Relaxed surfaces of CaLa4N4 (I4/m)

Miller indices refer to the conventional cell with roughly a = 8.3 Å, c = 5.3 Å. A slab's termination, or an adsorbate's site, needn't be the most stable one. Unless it was free, the lattice is the bulk crystal's, which may come from another functional.

A (001) slab (4 Ca, 16 La and 16 N atoms, net moment 2.1 μB), relaxed in r2SCAN+rVV10 with the first 18 atoms held:
36
Lattice="8.251 0 0 0 8.251 0 0 0 23.605" pbc="T T F"
La 5.655 0.939 10.475
N 3.348 1.666 10.475
La 0.939 2.596 10.475
N 6.585 3.348 10.475
Ca 4.125 4.125 10.475
N 1.666 4.903 10.475
La 7.312 5.655 10.475
N 4.903 6.585 10.475
La 2.596 7.312 10.475
Ca 0 0 13.13
N 5.791 0.777 13.13
La 3.187 1.53 13.13
N 0.777 2.46 13.13
La 6.721 3.187 13.13
La 1.53 5.064 13.13
N 7.474 5.791 13.13
La 5.064 6.721 13.13
N 2.46 7.474 13.13
Ca 0 0 7.828
La 3.141 1.514 7.844
La 6.737 3.141 7.844
La 1.514 5.11 7.844
La 5.11 6.737 7.844
N 5.799 0.735 8.037
N 0.735 2.452 8.037
N 7.516 5.799 8.037
N 2.452 7.516 8.037
N 3.39 1.674 15.568
N 6.577 3.39 15.568
N 1.674 4.861 15.568
N 4.861 6.577 15.568
La 5.64 0.984 15.761
La 0.984 2.611 15.761
Ca 4.125 4.125 15.777
La 7.267 5.64 15.761
La 2.611 7.267 15.761
